Relaxed surfaces of Ta3C2N (P63/mmc)

Miller indices refer to the conventional cell with roughly a = 3.0 Å, c = 16.4 Å. A slab's termination, or an adsorbate's site, needn't be the most stable one. Unless it was free, the lattice is the bulk crystal's, which may come from another functional.

A (10-10) slab (16 C, 8 N and 24 Ta atoms), relaxed in r2SCAN:
48
Lattice="3.059 0 0 0 16.2793 0 0 0 26.3798" pbc="T T F"
Ta 1.53 10.738 7.65
Ta 1.53 13.681 7.65
C 0 9.394 8.218
C 0 15.025 8.218
N 0 12.209 8.442
Ta 1.53 8.209 9.264
Ta 1.53 16.21 9.264
C 0 1.287 10.036
C 0 6.852 10.036
Ta 0 10.778 10.097
Ta 0 13.641 10.097
N 0 4.07 10.473
C 1.53 9.41 10.948
C 1.53 15.009 10.948
Ta 1.53 2.633 10.972
Ta 1.53 5.507 10.972
N 1.53 12.209 10.995
Ta 0 0.026 11.896
Ta 0 8.113 11.896
C 1.53 1.324 12.734
C 1.53 6.815 12.734
Ta 1.53 10.752 12.723
Ta 1.53 13.667 12.723
N 1.53 4.07 12.835
N 0 12.209 13.545
C 0 9.464 13.646
C 0 14.955 13.646
Ta 0 2.613 13.657
Ta 0 5.527 13.657
Ta 1.53 8.166 14.484
Ta 1.53 16.253 14.484
C 0 1.27 15.432
N 0 4.07 15.385
C 0 6.869 15.432
Ta 0 10.772 15.407
Ta 0 13.647 15.407
N 1.53 12.209 15.907
Ta 1.53 2.638 16.283
Ta 1.53 5.501 16.283
C 1.53 9.427 16.344
C 1.53 14.992 16.344
Ta 0 0.07 17.116
Ta 0 8.07 17.116
N 1.53 4.07 17.937
C 1.53 1.254 18.161
C 1.53 6.885 18.161
Ta 0 2.598 18.73
Ta 0 5.542 18.73

A (10-12) slab (20 C, 10 N and 30 Ta atoms), relaxed in r2SCAN:
60
Lattice="3.059 0 0 0 17.1198 0 0 0 29.9596" pbc="T T F"
Ta 1.53 12.301 7.751
N 0 10.855 8.108
C 0 13.559 8.596
Ta 0 9.053 9.222
C 1.53 7.561 9.382
Ta 1.53 14.462 9.909
Ta 0 6.079 10.011
Ta 0 11.786 10.071
C 1.53 4.444 10.272
N 1.53 10.159 10.493
Ta 0 3.121 10.942
C 0 15.581 11.04
C 1.53 12.871 11.239
Ta 1.53 8.304 11.597
C 0 6.762 11.979
N 0 1.141 12.122
Ta 1.53 16.606 12.282
Ta 1.53 5.238 12.455
Ta 0 13.861 12.489
Ta 1.53 11.049 12.556
C 0 3.754 12.926
N 0 9.405 12.919
Ta 1.53 2.192 13.355
C 1.53 14.845 13.662
C 0 12.04 13.768
Ta 0 7.475 14.093
C 1.53 5.965 14.515
N 1.53 0.336 14.577
Ta 0 15.817 14.899
Ta 0 4.46 14.98
Ta 1.53 13.02 14.98
Ta 0 10.224 15.06
C 1.53 2.956 15.444
N 1.53 8.585 15.382
Ta 0 1.446 15.866
C 0 14 16.191
C 1.53 11.196 16.297
Ta 1.53 6.729 16.604
C 0 5.167 17.033
N 0 16.635 17.04
Ta 1.53 14.992 17.403
Ta 1.53 3.683 17.505
Ta 0 12.18 17.471
Ta 1.53 9.435 17.678
N 0 7.78 17.837
C 0 2.159 17.98
Ta 1.53 0.617 18.363
C 1.53 13.17 18.721
C 0 10.46 18.919
Ta 0 5.8 19.017
N 1.53 15.882 19.467
C 1.53 4.477 19.687
Ta 0 2.842 19.948
Ta 0 14.255 19.889
Ta 1.53 11.579 20.051
C 1.53 1.36 20.578
Ta 0 16.988 20.737
C 0 12.482 21.364
N 0 15.186 21.852
Ta 1.53 13.74 22.209

A (10-11) slab (16 C, 8 N and 24 Ta atoms), relaxed in r2SCAN with the first 21 atoms held:
48
Lattice="3.059 0 0 1.5295 16.4934 0 0 0 27.5381" pbc="T T F"
N 1.53 3.024 11.604
C 1.53 14.075 11.613
C 1.53 5.757 12.049
Ta 3.059 1.455 12.244
Ta 3.059 4.309 12.708
Ta 1.53 9.631 12.68
Ta 3.059 15.217 12.694
Ta 1.53 12.485 13.144
C 3.059 8.183 13.339
N 3.059 10.916 13.783
C 1.53 16.359 13.774
Ta 1.53 6.757 14.001
N 3.059 2.599 14.219
C 3.059 13.649 14.228
C 3.059 5.331 14.664
Ta 1.53 1.03 14.859
Ta 1.53 3.884 15.323
Ta 3.059 9.206 15.294
Ta 1.53 14.791 15.309
Ta 3.059 12.059 15.759
C 1.53 7.758 15.953
Ta 1.53 10.371 7.669
C 3.059 8.947 8.013
Ta 1.53 13.303 8.128
N 3.059 11.724 8.659
Ta 1.53 7.599 8.86
C 3.059 14.54 8.903
C 3.059 6.034 9.358
Ta 3.059 10.047 10.078
Ta 1.53 15.543 10.122
Ta 1.53 4.817 10.205
Ta 3.059 12.875 10.539
C 1.53 8.585 10.695
C 1.53 0.273 11.11
N 1.53 11.325 11.2
Ta 3.059 7.159 11.409
N 1.53 10.568 16.05
C 3.059 15.922 16.407
Ta 3.059 6.264 16.544
N 1.53 2.226 16.728
C 1.53 13.284 16.932
Ta 3.059 0.667 17.4
C 1.53 4.94 17.409
Ta 3.059 3.491 17.812
Ta 3.059 14.522 17.933
C 1.53 15.607 19.104
N 3.059 1.877 19.203
Ta 1.53 0.484 19.756

A (20-21) slab (32 C, 16 N and 48 Ta atoms), relaxed in r2SCAN with the first 48 atoms held:
96
Lattice="3.059 0 0 1.5295 32.6662 0 0 0 28.3223" pbc="T T F"
Ta 1.53 21.365 11.631
C 1.53 0.796 11.729
C 1.53 25.277 11.949
N 1.53 3.555 11.954
Ta 3.059 15.796 12.064
C 1.53 6.315 12.178
N 1.53 28.037 12.174
C 1.53 30.796 12.398
Ta 1.53 10.227 12.496
Ta 3.059 2.043 12.716
Ta 1.53 13.109 12.731
Ta 3.059 23.909 12.724
Ta 3.059 4.924 12.951
C 1.53 17.021 13.049
C 3.059 8.837 13.269
N 1.53 19.781 13.274
Ta 3.059 32.022 13.384
N 3.059 11.596 13.494
C 1.53 22.54 13.498
C 3.059 14.356 13.718
Ta 1.53 26.453 13.817
Ta 1.53 7.468 14.044
Ta 3.059 18.268 14.037
Ta 1.53 29.334 14.051
Ta 3.059 21.15 14.271
C 3.059 0.581 14.369
N 3.059 3.34 14.594
C 3.059 25.062 14.589
Ta 1.53 15.581 14.704
C 3.059 6.1 14.819
N 3.059 27.822 14.814
C 3.059 30.582 15.039
Ta 3.059 10.012 15.137
Ta 1.53 1.828 15.357
Ta 3.059 12.894 15.371
Ta 1.53 23.694 15.364
Ta 1.53 4.71 15.591
C 3.059 16.806 15.69
C 1.53 8.622 15.91
N 3.059 19.566 15.914
Ta 1.53 31.807 16.024
N 1.53 11.381 16.134
C 3.059 22.326 16.139
C 1.53 14.141 16.359
Ta 3.059 26.238 16.457
Ta 3.059 7.253 16.684
Ta 1.53 18.053 16.677
Ta 3.059 29.12 16.692
Ta 1.53 13.253 7.803
C 3.059 14.672 8.342
N 3.059 11.913 8.471
Ta 1.53 26.853 8.738
Ta 1.53 29.793 8.984
C 3.059 25.469 9.198
Ta 1.53 15.848 9.421
N 3.059 28.254 9.641
C 3.059 31.083 9.668
Ta 3.059 10.416 9.986
Ta 1.53 24.21 10.144
Ta 3.059 13.266 10.168
C 3.059 17.172 10.31
C 1.53 9.006 10.504
C 3.059 22.789 10.796
Ta 1.53 32.168 10.811
N 1.53 11.768 10.963
N 3.059 19.96 10.976
C 1.53 14.582 11.059
Ta 3.059 26.691 11.184
Ta 1.53 18.481 11.358
Ta 3.059 29.537 11.418
Ta 3.059 7.749 11.472
Ta 1.53 20.908 16.902
C 1.53 0.351 17.051
N 1.53 27.636 17.097
N 1.53 3.133 17.211
Ta 3.059 15.436 17.28
C 1.53 24.81 17.293
C 1.53 5.9 17.499
Ta 1.53 9.699 17.676
C 1.53 30.393 17.752
Ta 3.059 23.389 17.945
Ta 3.059 1.644 17.997
Ta 3.059 4.5 18.229
C 1.53 16.514 18.427
N 1.53 19.343 18.449
C 3.059 8.562 18.62
Ta 3.059 31.682 18.641
C 1.53 22.129 18.89
Ta 3.059 17.804 19.11
Ta 1.53 7.043 19.247
Ta 3.059 20.745 19.349
C 3.059 0.119 19.767
N 3.059 2.945 19.78
C 3.059 5.768 20.199
Ta 1.53 1.416 20.438
Ta 1.53 4.376 20.655

A (20-23) slab (32 C, 16 N and 48 Ta atoms), relaxed in r2SCAN with the first 49 atoms held:
96
Lattice="3.059 0 0 1.5295 33.5146 0 0 0 28.5837" pbc="T T F"
Ta 1.53 23.094 11.718
N 3.059 27.257 11.825
Ta 1.53 8.991 11.912
Ta 1.53 17.317 12.126
C 1.53 32.684 12.241
C 3.059 21.621 12.268
Ta 3.059 14.559 12.362
C 3.059 7.496 12.456
C 3.059 29.947 12.482
Ta 1.53 11.8 12.597
Ta 1.53 20.126 12.812
N 3.059 1.86 12.898
Ta 1.53 6.023 13.005
N 3.059 10.186 13.112
Ta 3.059 25.434 13.198
Ta 1.53 0.246 13.413
C 1.53 15.613 13.528
C 3.059 4.549 13.554
Ta 1.53 31.002 13.648
C 1.53 23.939 13.743
C 3.059 12.876 13.769
Ta 3.059 28.243 13.884
Ta 1.53 3.055 14.098
N 1.53 18.303 14.185
Ta 3.059 22.466 14.292
N 1.53 26.629 14.399
Ta 3.059 8.363 14.485
Ta 3.059 16.689 14.7
C 1.53 20.993 14.841
C 3.059 32.056 14.815
Ta 1.53 13.93 14.935
C 1.53 6.868 15.029
C 1.53 29.319 15.056
Ta 3.059 11.172 15.171
Ta 3.059 19.498 15.385
N 1.53 1.231 15.471
Ta 3.059 5.395 15.579
N 1.53 9.558 15.686
Ta 1.53 24.806 15.772
Ta 1.53 33.132 15.986
C 1.53 3.921 16.128
C 3.059 14.985 16.102
Ta 3.059 30.373 16.222
C 1.53 12.247 16.342
C 3.059 23.311 16.316
Ta 1.53 27.615 16.458
Ta 3.059 2.426 16.672
N 3.059 17.675 16.758
Ta 1.53 21.838 16.865
Ta 1.53 12.706 7.757
N 3.059 11.28 8.212
C 3.059 14.028 8.514
Ta 3.059 29.233 9.034
Ta 3.059 9.558 9.47
N 1.53 27.791 9.46
C 1.53 8.085 9.761
Ta 1.53 15.026 9.765
C 1.53 30.539 9.821
Ta 3.059 12.355 10.093
Ta 3.059 6.67 10.517
N 1.53 10.751 10.64
Ta 1.53 26.027 10.72
C 1.53 5.069 10.892
C 3.059 16.185 10.857
C 3.059 24.535 11.007
Ta 3.059 31.506 11.095
C 1.53 13.515 11.178
Ta 1.53 28.83 11.357
Ta 3.059 3.769 11.644
N 3.059 18.826 11.948
N 3.059 25.984 16.834
Ta 1.53 7.646 16.941
Ta 1.53 16.084 17.273
C 1.53 31.41 17.401
Ta 3.059 13.39 17.458
C 3.059 20.367 17.456
C 3.059 6.345 17.693
C 3.059 28.727 17.702
N 3.059 0.662 17.941
Ta 1.53 18.864 17.957
Ta 1.53 4.743 18.068
Ta 3.059 24.069 18.238
Ta 3.059 32.566 18.488
C 3.059 3.326 18.824
C 1.53 14.283 18.757
Ta 1.53 29.892 18.809
C 1.53 22.813 18.997
Ta 1.53 1.851 19.112
N 1.53 17.075 19.249
Ta 3.059 21.216 19.363
Ta 3.059 15.452 19.636
C 1.53 19.8 20.101
C 3.059 30.888 20.062
Ta 3.059 18.354 20.331
N 1.53 0.123 20.369
Ta 1.53 32.208 20.823
